Relaxed surfaces of V2BeSi3 (C2221)

Miller indices refer to the conventional cell with roughly a = 4.5 Å, b = 7.8 Å, c = 8.1 Å. A slab's termination, or an adsorbate's site, needn't be the most stable one. Unless it was free, the lattice is the bulk crystal's, which may come from another functional.

A (001) slab (4 Be, 12 Si and 8 V atoms), relaxed in r2SCAN with the first 12 atoms held:
24
Lattice="4.5191 0 0 -2.2236 3.9342 0 0 0 28.8664" pbc="T T F"
V 2.853 0.972 11.357
Be 0.626 2.272 11.357
Si -1.649 3.599 11.357
V 0.565 0.968 13.396
Si 2.786 2.24 13.432
Si 0.579 3.528 13.36
Si 3.944 0.335 15.435
Be 1.67 1.662 15.435
V -0.558 2.962 15.435
Si 1.716 0.406 17.437
Si -0.491 1.694 17.509
V 1.731 2.966 17.473
Si 3.883 0.466 7.219
Be 1.638 1.515 7.321
V -0.601 3.01 7.346
V 1.729 2.976 9.25
Si 1.715 0.412 9.321
Si -0.495 1.679 9.351
V 2.884 0.934 19.525
Be 0.643 2.238 19.518
Si -1.625 3.563 19.511
V 0.498 0.919 21.546
Si 0.529 3.458 21.529
Si 2.772 2.254 21.611

A (111) slab (12 Be, 36 Si and 24 V atoms), relaxed in r2SCAN with the first 32 atoms held:
72
Lattice="9.0382 0 0 2.2236 9.054 0 0 0 25.2179" pbc="T T F"
Be 2.849 6.231 10.823
Be 7.368 6.231 10.823
Si 3.944 1.69 10.851
Si 8.463 1.69 10.851
Si 2.803 3.881 11.084
Si 7.322 3.881 11.084
Si 6.252 8.285 11.173
Si 10.771 8.285 11.173
Be 1.67 1.114 12.046
Be 6.189 1.114 12.046
Si 5.094 5.654 12.019
Si 9.613 5.654 12.019
V 5.084 3.252 12.307
V 9.603 3.252 12.307
V 3.954 7.765 12.335
V 8.473 7.765 12.335
V 3.961 0.549 13.217
V 8.48 0.549 13.217
V 2.853 5.086 13.196
V 7.372 5.086 13.196
Si 2.786 2.666 13.437
Si 7.305 2.666 13.437
Si 6.235 7.2 13.588
Si 10.754 7.2 13.588
Be 5.145 4.521 14.367
Be 9.664 4.521 14.367
Si 3.944 9.035 14.394
Si 8.463 9.035 14.394
Si 0.579 2.172 14.628
Si 5.098 2.172 14.628
Si 4.028 6.576 14.717
Si 8.547 6.576 14.717
Si 2.152 3.098 7.178
Si 1.617 0.87 7.597
Si 5.117 4.705 7.744
Si 9.485 4.731 7.703
Be 4.889 7.988 7.665
Si 6.233 0.278 7.798
Si 2.846 7.343 8.638
Si 7.217 7.311 8.554
Be 3.92 2.843 8.681
Be 8.461 2.82 8.707
V 8.44 0.401 8.818
V 3.965 0.457 8.82
V 2.79 4.907 8.772
V 7.302 4.929 8.768
V 9.607 6.799 9.438
V 6.219 2.216 9.522
V 1.689 2.276 9.619
V 5.06 6.755 9.598
Si 5.042 4.346 10.026
Si 9.567 4.403 10.03
Si 3.978 8.946 10.059
Si 8.462 8.908 10.152
Si 2.856 4.046 15.403
Be 10.733 8.528 15.39
Si 7.36 3.941 15.582
Be 6.135 8.482 15.62
V 7.385 1.507 15.923
V 2.858 1.657 15.937
V 6.236 6.075 15.912
V 1.741 6.154 16.008
V 5.138 3.374 16.672
V 9.641 3.403 16.678
V 3.928 7.88 16.696
V 8.456 7.876 16.697
Si 5.076 0.969 16.877
Si 0.693 1.054 17.029
Si 8.527 5.502 17.078
Si 4.106 5.505 17.155
Be 2.921 3.62 17.488
Si 10.655 8.232 17.545

A (131) slab (10 Be, 30 Si and 20 V atoms), relaxed in r2SCAN with the first 18 atoms held:
60
Lattice="7.8688 0 0 3.9137 8.4618 0 0 0 23.9187" pbc="T T F"
Si 4.336 7.97 10.048
V 6.896 8.007 10.049
Si 9.558 8.028 10.106
Be 9.546 5.452 11.635
V 0.998 1.205 11.693
Si 3.625 1.207 11.686
Be 6.232 1.2 11.712
Si 4.285 5.445 11.661
V 6.912 5.447 11.654
Si 7.488 3.145 12.191
Si 2.266 3.225 12.171
V 4.928 3.177 12.209
Si 8.291 7.367 12.225
V 10.851 7.404 12.226
Si 5.645 7.425 12.284
V 2.998 4.843 13.831
Be 5.633 4.849 13.812
Si 8.24 4.842 13.838
Si 4.184 6.743 7.341
V 6.733 6.749 7.384
Be 9.582 6.785 7.465
V 8.766 2.518 7.62
Si 7.453 4.541 7.638
Si 2.229 4.566 7.659
Si 3.367 2.439 7.753
Si 4.341 0.098 7.857
Si 1.621 0.253 7.963
V 6.931 0.289 7.96
Be 6.435 2.649 7.957
V 4.862 4.518 7.954
V 2.967 6.037 9.445
V 4.919 1.807 9.475
Be 5.588 6.094 9.502
Si 8.185 6.07 9.462
Be 2.283 1.779 9.658
Si 7.524 1.762 9.725
V 8.88 3.784 9.877
Si 3.556 3.769 10.04
Si 6.162 3.898 9.958
Si 7.605 0.602 13.845
Be 2.286 0.592 13.929
V 4.936 0.617 13.894
Si 6.234 2.614 14.337
Si 3.534 2.544 14.398
V 8.864 2.598 14.438
Si 4.397 6.749 14.367
V 6.948 6.793 14.417
Si 9.586 6.825 14.469
Be 6.34 0.077 15.854
Si 4.365 4.287 15.936
Be 9.599 4.303 15.925
V 6.965 4.222 15.969
V 4.875 8.382 16.046
Si 7.542 8.455 16.031
Si 2.278 1.99 16.523
V 4.973 1.99 16.466
V 3.116 6.316 16.499
Si 7.541 1.937 16.593
Si 5.742 6.204 16.643
Si 8.37 6.165 16.58

A (130) slab (10 Be, 30 Si and 20 V atoms), relaxed in r2SCAN:
60
Lattice="7.8688 0 0 0 8.1545 0 0 0 24.8075" pbc="T T F"
Si 4.256 8.096 7.266
Si 1.654 0.097 7.411
V 6.81 0.085 7.415
V 2.823 6.149 7.384
Si 0.306 6.241 7.372
Be 5.536 6.223 7.594
Si 3.569 4.014 8.276
Si 6.163 4.078 8.43
V 4.934 1.947 8.508
Si 7.604 2.073 8.493
V 0.968 4.201 8.491
Be 2.337 2.08 8.572
V 2.985 0.015 9.542
V 6.916 6.062 9.542
Si 4.21 6.062 9.597
Be 1.654 6.15 9.589
Si 0.399 8.116 9.597
Si 5.615 8.121 9.645
Si 2.291 4.112 10.606
V 1.013 2.028 10.725
Be 6.259 1.997 10.707
V 4.935 4.034 10.691
Si 7.492 4.017 10.71
Si 3.627 2.012 10.753
Si 0.361 6.104 11.845
Be 5.631 6.077 11.794
Si 1.73 0.022 11.887
V 2.975 6.084 11.859
Si 4.365 8.076 11.874
V 6.918 8.138 11.866
V 4.976 2.007 12.949
Si 3.587 3.999 12.933
V 1.033 4.061 12.942
Si 6.221 4.099 12.92
Be 2.32 2 13.013
Si 7.591 2.027 12.963
Be 1.693 6.074 14.1
Si 4.324 6.09 14.055
V 6.939 6.105 14.083
Si 0.459 8.095 14.097
V 3.016 8.111 14.116
Si 5.66 0.034 14.202
Si 3.741 1.984 15.211
Be 6.297 2.073 15.218
Si 2.337 4.044 15.163
Si 7.553 4.038 15.211
V 1.035 1.984 15.266
V 4.967 4.092 15.265
Be 5.614 6.157 16.236
V 6.983 0.124 16.317
V 3.017 6.025 16.299
Si 0.348 6.15 16.315
Si 1.788 0.001 16.378
Si 4.382 8.092 16.531
Be 2.416 2.145 17.213
V 5.129 2.071 17.423
Si 7.646 2.164 17.435
V 1.141 4.163 17.393
Si 6.298 4.174 17.396
Si 3.695 4.018 17.541

A (101) slab (12 Be, 36 Si and 24 V atoms), relaxed in r2SCAN:
72
Lattice="7.8065 0 0 0 9.3404 0 0 0 24.6713" pbc="T T F"
Si 1.284 6.386 7.207
Si 6.258 6.046 7.28
Si 6.263 1.227 7.409
Si 1.391 1.692 7.419
V 1.988 4.039 7.45
V 3.795 6.307 7.403
V 3.854 1.67 7.46
Si 7.404 3.514 7.476
Be 7.474 8.038 7.521
Si 4.415 8.639 7.547
V 1.989 8.685 7.493
Be 4.399 4.03 7.63
V 0.009 0.466 9.204
V 7.804 5.178 9.225
V 5.827 2.864 9.278
Si 5.186 5.244 9.349
Si 2.639 5.327 9.348
V 5.888 7.569 9.287
Be 0.653 2.824 9.433
Si 3.185 2.887 9.43
Be 3.263 7.565 9.422
Si 2.647 0.504 9.455
Si 5.178 0.553 9.547
Si 0.745 7.489 9.463
Si 1.278 4.132 11.249
Si 7.159 1.715 11.266
Si 6.544 4.121 11.251
Be 7.202 6.394 11.292
V 1.955 1.793 11.386
Be 4.523 1.804 11.369
V 3.909 4.147 11.36
V 1.991 6.463 11.389
Si 4.581 6.477 11.362
Si 6.537 8.645 11.368
V 3.903 8.805 11.419
Si 1.289 8.796 11.455
Si 5.193 2.993 13.216
Be 0.62 0.645 13.302
V 5.858 0.656 13.285
V 0 2.985 13.252
Si 2.634 3.144 13.304
Si 0.677 5.312 13.31
V 5.894 5.326 13.282
V 0.006 7.643 13.311
Si 3.255 0.734 13.406
Be 3.298 5.395 13.379
Si 2.64 7.669 13.421
Si 5.182 7.657 13.423
Si 1.275 1.896 15.124
Si 6.55 1.945 15.216
Be 7.166 4.224 15.25
Si 4.648 4.3 15.208
Si 7.088 8.903 15.241
Be 4.557 8.965 15.238
Si 1.283 6.545 15.323
Si 6.542 6.462 15.323
V 1.985 4.221 15.384
V 3.901 6.611 15.446
V 1.924 8.926 15.393
V 3.912 1.983 15.468
Be 0.495 7.759 17.042
Si 0.511 3.15 17.124
V 7.758 0.779 17.212
V 5.892 3.104 17.179
Be 3.571 3.751 17.15
V 5.891 7.75 17.221
Si 3.501 8.275 17.196
Si 5.294 0.757 17.253
Si 2.36 1.222 17.263
V 7.698 5.482 17.268
Si 2.355 5.744 17.391
Si 5.187 5.404 17.465

A (110) slab (6 Be, 18 Si and 12 V atoms), relaxed in r2SCAN:
36
Lattice="4.5191 0 0 0 8.1545 0 0 0 26.972" pbc="T T F"
Si 1.718 7.745 7.802
Be 3.907 2.488 8.019
V 3.95 0.136 8.64
V 1.648 1.945 8.692
Si 2.768 4.015 9.089
Si 0.547 6.25 9.332
Si 3.914 1.994 10.133
Si 1.745 0.117 10.159
V 0.614 4.058 10.375
V 2.854 6.111 10.382
Be 1.668 2.076 11.327
Si 4.028 8.048 11.35
Si 2.855 4.046 11.708
Be 0.665 6.07 11.783
V 3.939 2.011 12.598
V 1.695 8.134 12.605
Si 0.634 4.078 12.992
Si 2.895 6.101 13.085
Si 1.696 2.024 13.887
Si 3.958 0.001 13.98
V 2.896 4.057 14.367
V 0.652 6.088 14.374
Be 3.926 1.993 15.189
Si 1.736 8.124 15.264
Si 0.563 3.971 15.622
Be 2.923 6.153 15.645
V 1.737 2.034 16.59
V 3.977 8.136 16.597
Si 2.846 4.195 16.813
Si 0.677 6.071 16.839
Si 4.045 2.173 17.64
Si 1.823 8.093 17.883
V 0.641 4.213 18.332
V 2.943 6.022 18.28
Be 0.684 6.566 18.953
Si 2.873 3.668 19.17

A (010) slab (6 Be, 18 Si and 12 V atoms), relaxed in r2SCAN:
36
Lattice="4.5549 0 0 0 8.1545 0 0 0 26.2698" pbc="T T F"
V 0.981 4.506 7.636
Si 0.022 2.257 8.073
Be 2.481 6.326 8.406
Si 1.102 0.013 8.524
Si 3.238 4.235 8.61
V 2.258 2.058 9.133
V 0.16 6.043 9.286
Si 3.398 8.109 9.745
Si 1.063 3.933 10.075
Be 4.51 1.927 10.436
Si 2.325 6.006 10.732
V 1.13 8.056 11.106
V 3.432 3.976 11.264
Si 2.232 1.946 11.762
Be 0.03 6.032 11.878
Si 3.464 8.03 12.341
Si 1.116 4.07 12.573
V 4.521 1.991 13.018
V 2.311 6.068 13.252
Si 1.162 8.147 13.697
Si 3.368 3.953 13.929
Be 2.248 1.954 14.392
Si 0.045 6.023 14.508
V 3.4 8.054 15.006
V 1.148 3.978 15.164
Si 4.507 1.929 15.537
Be 2.322 6.004 15.834
Si 1.214 8.011 16.195
Si 3.434 4.031 16.524
V 2.117 1.966 16.984
V 0.02 6.135 17.137
Si 3.594 0.158 17.66
Si 1.175 4.09 17.745
Be 4.351 2.249 17.864
Si 2.255 6.334 18.197
V 1.297 0.429 18.633

A (100) slab (10 Be, 30 Si and 20 V atoms), relaxed in r2SCAN:
60
Lattice="7.8065 0 0 0 8.1545 0 0 0 25.9116" pbc="T T F"
V 0 0 7.495
Si 5.438 0.551 7.715
Si 2.368 7.603 7.715
V 1.807 1.827 8.442
Si 7.185 2.108 8.44
Si 0.621 6.047 8.44
V 6 6.328 8.442
Be 4.126 2.294 8.769
Be 3.68 5.86 8.769
Si 2.483 3.97 9.297
Si 5.324 4.185 9.297
V 3.903 0 9.54
V 0 4.077 9.521
Si 1.222 0.026 9.804
Si 6.585 8.129 9.804
V 5.717 2.115 10.603
V 2.089 6.04 10.603
Be 0.546 2.044 10.721
Be 7.261 6.11 10.721
Si 3.096 1.974 10.767
Si 4.71 6.181 10.767
Si 1.272 4.038 11.7
V 3.903 4.077 11.728
Si 6.534 4.116 11.7
V 0 0 11.922
Si 5.173 0.106 11.968
Si 2.633 8.048 11.968
V 1.876 2.039 12.956
Be 4.439 2.039 12.956
Si 7.069 2.039 12.956
Si 0.738 6.116 12.956
Be 3.368 6.116 12.956
V 5.931 6.116 12.956
Si 5.173 3.971 13.944
Si 2.633 4.183 13.944
V 0 4.077 13.99
Si 1.272 0.039 14.211
V 3.903 0 14.184
Si 6.534 8.116 14.211
Si 3.096 2.104 15.145
Si 4.71 6.051 15.145
Be 0.546 2.033 15.19
Be 7.261 6.122 15.19
V 5.717 1.963 15.308
V 2.089 6.192 15.308
Si 1.222 4.051 16.108
Si 6.585 4.103 16.108
V 0 0 16.391
V 3.903 4.077 16.372
Si 2.483 0.107 16.614
Si 5.324 8.047 16.614
Be 4.126 1.783 17.143
Be 3.68 6.372 17.143
Si 7.185 1.97 17.472
V 1.807 2.251 17.47
V 6 5.904 17.47
Si 0.621 6.185 17.472
Si 5.438 3.526 18.197
Si 2.368 4.628 18.197
V 0 4.077 18.416

A (021) slab (6 Be, 18 Si and 12 V atoms), relaxed in r2SCAN with the first 14 atoms held:
36
Lattice="4.5549 0 0 -2.2775 9.0406 0 0 0 24.7784" pbc="T T F"
Si 2.277 7.489 10.457
Si 1.216 0.584 10.801
V 0 2.672 11.078
Si 1.062 4.844 11.345
Be 0 6.941 11.603
V 3.434 0 11.938
Be 2.277 2.1 12.272
Si 3.339 4.197 12.53
V 2.277 6.369 12.797
Si -1.062 8.457 13.074
Si 0 1.551 13.418
V 1.121 3.678 13.698
Si 0 5.804 13.978
Si 1.216 7.939 14.321
Si 3.386 1.118 7.316
Si -1.066 6.185 7.725
Be 2.291 8.336 8.118
V 3.277 3.629 8.177
V 1.129 1.689 8.465
Si 1.218 6.117 8.786
Be 0.82 3.98 9.096
V -0.075 8.133 9.122
Si 3.524 1.074 9.605
V -1.145 5.264 10.117
Si 2.3 3.018 10.278
V 2.245 1.015 14.556
Si 3.381 3.202 14.623
Be 2.32 5.247 15.038
V -1.099 7.291 15.657
Be 4.251 0.233 16
Si 0.578 2.248 16.09
V 0.167 4.629 16.264
Si 1.134 7.007 16.627
V 2.733 2.784 16.817
Si 1.947 0.33 16.935
Si 2.486 5.245 17.267

A (201) slab (10 Be, 30 Si and 20 V atoms), relaxed in r2SCAN with the first 24 atoms held:
60
Lattice="7.8065 0 0 3.9033 8.4666 0 0 0 24.962" pbc="T T F"
Be 3.299 5.89 10.57
V 5.878 5.89 10.57
Si 8.472 5.89 10.57
Si 5.181 3.607 11.035
V 7.807 3.625 11.101
Si 2.626 3.676 11.054
Si 3.238 1.351 11.667
V 5.832 1.351 11.667
Be 8.411 1.351 11.667
V 3.903 7.543 12.233
Si 6.529 7.492 12.28
Si 9.084 7.562 12.299
Si 4.569 5.278 12.764
Be 7.202 5.278 12.764
V 9.781 5.278 12.764
Si 9.084 2.994 13.228
Si 6.529 3.063 13.248
V 3.903 3.013 13.295
V 1.929 0.738 13.861
Be 4.508 0.738 13.861
Si 7.141 0.738 13.861
V 7.807 6.93 14.426
Si 5.181 6.949 14.493
Si 10.432 6.88 14.474
V 5.795 2.452 7.391
Si 3.48 2.042 7.585
Be 7.999 2.741 7.834
Si 5.161 0.217 7.869
V 7.676 0.339 7.924
Si 6.226 8.392 7.989
V 9.886 6.54 8.436
Be 7.441 6.366 8.522
Si 4.47 6.471 8.518
Si 6.403 4.311 8.717
Si 9.194 4.327 8.831
V 3.883 4.149 8.889
V 1.863 1.983 9.426
Be 4.548 1.931 9.601
Si 6.973 1.903 9.598
V 7.754 8.128 10.012
Si 10.413 8.076 10.127
Si 5.14 8.204 10.185
Be 3.316 4.695 14.92
Si 8.579 4.687 14.873
V 5.936 4.656 15.001
Si 5.139 2.327 15.302
Si 2.695 2.517 15.368
V 7.842 2.444 15.545
Be 0.516 0.128 15.883
Si 3.331 0.154 16.034
V 5.878 0.156 16.111
V 3.749 6.376 16.591
Si 6.241 6.412 16.712
Si 9.047 6.338 16.767
Be 7.521 4.544 16.866
V 2.086 4.045 17.075
Si 4.492 4.217 17.115
Si 1.546 1.635 17.35
Si 6.264 2.516 17.401
V 3.923 1.906 17.541

A (031) slab (18 Be, 54 Si and 36 V atoms), relaxed in r2SCAN:
108
Lattice="4.5549 0 0 0 25.6789 0 0 0 24.5637" pbc="T T F"
Si 1.198 17.562 7.056
Si 1.018 13.264 7.294
V 1.029 21.932 7.28
Si 4.377 23.929 7.307
Si 1.351 0.495 7.419
V 0.137 15.48 7.368
Si 1.253 4.34 7.492
Si 4.519 19.753 7.471
V 4.407 2.366 7.618
V 1.25 8.458 7.74
Be 0.764 11.177 7.793
Be 4.418 6.262 7.914
Si 3.264 21.71 8.24
Si 3.391 17.259 8.272
V 2.237 19.391 8.326
Be 2.148 23.791 8.322
Si 2.449 14.934 8.421
V 3.405 12.678 8.459
V 3.506 0.171 8.58
Be 2.105 2.238 8.683
Si 3.576 8.262 8.736
Si 3.365 4.255 8.762
V 2.093 6.388 8.81
Si 2.449 10.365 8.807
V 1.089 16.664 9.473
Be 4.519 18.878 9.607
Si 1.067 12.417 9.727
Be 0.053 14.474 9.653
Si 1.027 21.056 9.652
V 4.545 23.243 9.717
Si 1.235 25.341 9.796
V 0.042 10.19 9.884
V 1.068 3.916 10.037
Si 4.533 1.772 10.075
Si 4.511 6.005 10.211
Si 1.215 8.122 10.217
Si 3.446 16.305 10.677
Si 2.215 18.486 10.761
V 3.354 20.672 10.773
V 2.307 14.15 10.869
Si 2.256 22.817 10.923
Si 3.353 11.96 11.029
Si 3.502 24.965 11.086
V 2.239 1.363 11.193
Si 3.294 3.557 11.241
Be 2.329 9.876 11.223
Be 2.215 5.637 11.31
V 3.408 7.742 11.335
Si 1.167 15.998 11.977
V 4.489 18.101 11.992
Si 0.035 13.792 12.128
Si 1.03 20.265 12.056
Be 4.518 22.375 12.104
V 1.142 11.653 12.282
V 1.16 24.492 12.282
Si 0.035 9.514 12.436
Be 4.518 0.931 12.46
Si 1.03 3.041 12.508
V 4.489 5.205 12.572
Si 1.167 7.308 12.586
V 3.408 15.564 13.229
Be 2.329 13.43 13.341
Be 2.215 17.669 13.254
Si 3.294 19.749 13.323
V 2.239 21.942 13.371
Si 3.353 11.346 13.535
Si 3.502 24.02 13.478
Si 2.256 0.488 13.64
V 2.307 9.156 13.695
V 3.354 2.634 13.791
Si 2.215 4.819 13.802
Si 3.446 7.001 13.886
Si 1.215 15.184 14.347
Si 4.511 17.301 14.352
V 1.068 19.389 14.527
Si 4.533 21.534 14.489
V 0.042 13.116 14.679
V 4.545 0.063 14.847
Si 1.067 10.888 14.836
Si 1.235 23.644 14.768
Si 1.027 2.25 14.911
Be 0.053 8.832 14.911
Be 4.519 4.428 14.957
V 1.089 6.641 15.091
Si 2.449 12.941 15.757
Si 3.576 15.044 15.827
V 2.093 16.918 15.754
Si 3.365 19.051 15.802
Be 2.105 21.068 15.881
V 3.506 23.135 15.984
Si 2.449 8.372 16.143
V 3.405 10.627 16.105
V 2.237 3.915 16.237
Be 2.148 25.194 16.242
Si 3.264 1.595 16.323
Si 3.391 6.046 16.292
Be 4.418 17.044 16.649
Be 0.764 12.128 16.77
V 1.25 14.848 16.824
V 4.407 20.939 16.946
Si 4.519 3.553 17.093
Si 1.253 18.965 17.072
Si 1.351 22.811 17.144
V 0.137 7.825 17.195
V 1.029 1.373 17.284
Si 1.018 10.042 17.27
Si 4.377 25.056 17.257
Si 1.198 5.744 17.507

A (011) slab (8 Be, 24 Si and 16 V atoms), relaxed in r2SCAN:
48
Lattice="4.5549 0 0 0 11.2888 0 0 0 24.9647" pbc="T T F"
Si 3.522 9.391 7.261
Si 3.629 3.679 7.381
Be 4.514 0.197 7.551
Si 0.092 6.065 7.629
V 1.175 2.566 8.193
V 1.165 8.519 8.174
V 2.354 5.484 8.352
V 2.211 11.107 8.386
Si 3.48 1.767 9.045
Si 3.362 7.616 9.049
Be 0.109 4.481 9.284
Si 4.54 10.193 9.387
Si 2.259 3.63 10.12
Si 1.062 6.57 10.065
Si 1.169 0.951 10.22
Be 2.256 9.331 10.188
V 3.358 5.644 10.989
V 3.361 0.047 11.088
V 4.485 2.797 11.094
V 4.51 8.433 11.091
Si 1.029 4.76 11.986
Si 2.24 7.555 12
Si 1.136 10.367 11.986
Be 2.211 1.954 12.066
Be 4.488 6.636 12.899
Si 4.517 1.034 12.965
Si 3.306 3.829 12.978
Si 3.414 9.511 12.979
V 2.233 0.157 13.874
V 2.208 5.792 13.871
V 1.083 8.543 13.877
V 1.081 2.945 13.976
Si 3.447 7.639 14.744
Si 4.536 4.959 14.845
Be 4.533 10.547 14.776
Si 3.34 2.02 14.899
Si 2.263 9.685 15.578
Be 2.387 4.108 15.681
Si 1.085 0.973 15.916
Si 1.202 6.823 15.92
V 0.077 3.106 16.612
V 4.488 8.771 16.579
V 3.442 0.071 16.79
V 3.452 6.023 16.772
Si 2.369 2.524 17.336
Be 2.236 8.393 17.414
Si 1.351 4.911 17.583
Si 1.244 10.488 17.704

A (201) slab (20 Be, 60 Si and 40 V atoms), relaxed in r2SCAN:
120
Lattice="7.8065 0 0 0 16.9332 0 0 0 25.5276" pbc="T T F"
V 1.887 10.828 7.409
Si 7.372 10.446 7.612
Si 1.221 8.603 7.897
Be 4.09 11.177 7.867
V 0.09 0.176 7.992
Si 6.175 8.317 8.043
V 3.726 8.771 7.96
Si 2.434 16.532 8.134
Si 5.533 0.522 8.226
Si 0.675 14.803 8.406
V 2.031 6.449 8.495
Si 4.422 6.465 8.543
V 6.084 15.051 8.45
Be 7.471 6.027 8.636
Si 1.178 4.186 8.728
Si 2.511 12.705 8.68
Be 3.754 14.594 8.655
Si 6.179 4.165 8.807
Si 5.358 12.796 8.767
V 3.695 4.214 8.91
V 0.032 12.571 8.876
V 1.949 1.922 9.375
Si 7.244 1.943 9.443
V 5.748 10.429 9.437
Be 4.375 1.999 9.601
Be 0.628 10.34 9.643
Si 3.06 10.339 9.642
V 7.696 8.037 10.014
V 4.019 16.588 9.991
Si 2.547 8.051 10.17
Si 5.071 8.216 10.232
Si 6.677 16.498 10.199
Si 1.309 16.678 10.257
V 5.896 5.922 10.538
V 2.144 14.326 10.486
Be 3.259 5.862 10.637
Be 7.326 14.3 10.593
Si 0.74 5.852 10.662
Si 4.789 14.367 10.663
Si 2.535 3.648 11.009
V 7.706 3.626 11.03
Si 5.09 3.651 11.008
Si 1.329 12.083 11.012
Si 6.585 12.105 11.024
V 3.958 12.112 11.054
Si 3.198 1.312 11.62
V 5.818 1.373 11.608
Be 0.59 1.393 11.655
V 1.908 9.814 11.742
Be 4.477 9.832 11.749
Si 7.106 9.762 11.676
V 3.837 7.544 12.3
Si 6.462 7.466 12.323
Si 2.708 15.904 12.293
V 0.07 16.014 12.287
Si 1.196 7.554 12.355
Si 5.25 16.048 12.359
V 1.972 5.278 12.764
Si 4.564 5.278 12.764
Be 7.173 5.278 12.764
Si 0.79 13.744 12.764
Be 3.413 13.744 12.764
V 6 13.744 12.764
Si 1.196 3.002 13.173
V 3.837 3.012 13.228
Si 6.462 3.09 13.204
Si 5.25 11.441 13.168
V 0.07 11.475 13.241
Si 2.708 11.585 13.235
V 1.908 0.742 13.786
Be 4.477 0.724 13.778
Si 7.106 0.794 13.852
Be 0.59 9.163 13.873
Si 3.198 9.243 13.908
V 5.818 9.183 13.92
Si 2.535 6.908 14.519
Si 5.09 6.905 14.52
V 7.706 6.93 14.498
Si 1.329 15.406 14.515
V 3.958 15.377 14.474
Si 6.585 15.384 14.504
Si 0.74 4.704 14.866
Be 3.259 4.693 14.891
Si 4.789 13.122 14.864
Be 7.326 13.189 14.935
V 5.896 4.633 14.989
V 2.144 13.163 15.042
Si 5.071 2.34 15.296
Si 1.309 10.811 15.271
Si 6.677 10.991 15.329
Si 2.547 2.504 15.357
V 7.696 2.519 15.514
V 4.019 10.9 15.537
Be 0.628 0.215 15.884
Si 3.06 0.217 15.886
Be 4.375 8.556 15.926
V 5.748 0.126 16.09
Si 7.244 8.612 16.085
V 1.949 8.633 16.152
V 3.695 6.342 16.618
Si 6.179 6.391 16.721
V 0.032 14.918 16.652
Si 1.178 6.369 16.8
Si 5.358 14.693 16.761
Si 2.511 14.784 16.847
Be 7.471 4.529 16.892
Be 3.754 12.894 16.873
V 2.031 4.107 17.033
Si 4.422 4.091 16.985
V 6.084 12.438 17.077
Si 0.675 12.686 17.122
Si 5.533 10.034 17.302
Si 2.434 10.957 17.394
Si 6.175 2.239 17.484
V 0.09 10.38 17.536
V 3.726 1.784 17.568
Si 1.221 1.952 17.631
Be 4.09 16.312 17.661
Si 7.372 0.11 17.916
V 1.887 16.661 18.118
